Relaxed crystal structures

TlSbO3 (P-31m), relaxed in r2SCAN+rVV10:
{"group": "P-31m", "cell": {"a": 5.304, "c": 9.359}, "sites": [["Tl", "2e", 0, 0, 0.2809], ["Sb", "2c", "1/3", "2/3", 0], ["O", "6k", 0.3793, 0, 0.1183]]}

TlSbO3 (C2/m), relaxed in r2SCAN+rVV10:
{"group": "C2/m", "cell": {"a": 5.346, "b": 9.166, "c": 7.958, "beta": 109.57}, "sites": [["Tl", "4i", 0.1735, 0, 0.3487], ["Sb", "4g", 0, 0.3328, 0], ["O", "4i", 0.4541, 0, 0.1475], ["O", "8j", 0.8826, 0.1901, 0.1478]]}

Tl2Sb4O9 (P3), relaxed in r2SCAN+rVV10:
{"group": "P3", "cell": {"a": 5.319, "c": 11.165}, "sites": [["Tl", "1a", 0, 0, 0.2275], ["Tl", "1a", 0, 0, 0.7573], ["Sb", "1b", "1/3", "2/3", -0.0075], ["Sb", "1c", "2/3", "1/3", -0.0076], ["Sb", "1b", "1/3", "2/3", 0.5811], ["Sb", "1c", "2/3", "1/3", 0.4031], ["O", "3d", 0.3808, -0.0001, 0.0917], ["O", "3d", 0.6192, 0.0001, 0.8932], ["O", "3d", 0.3724, 0, 0.4921]]}
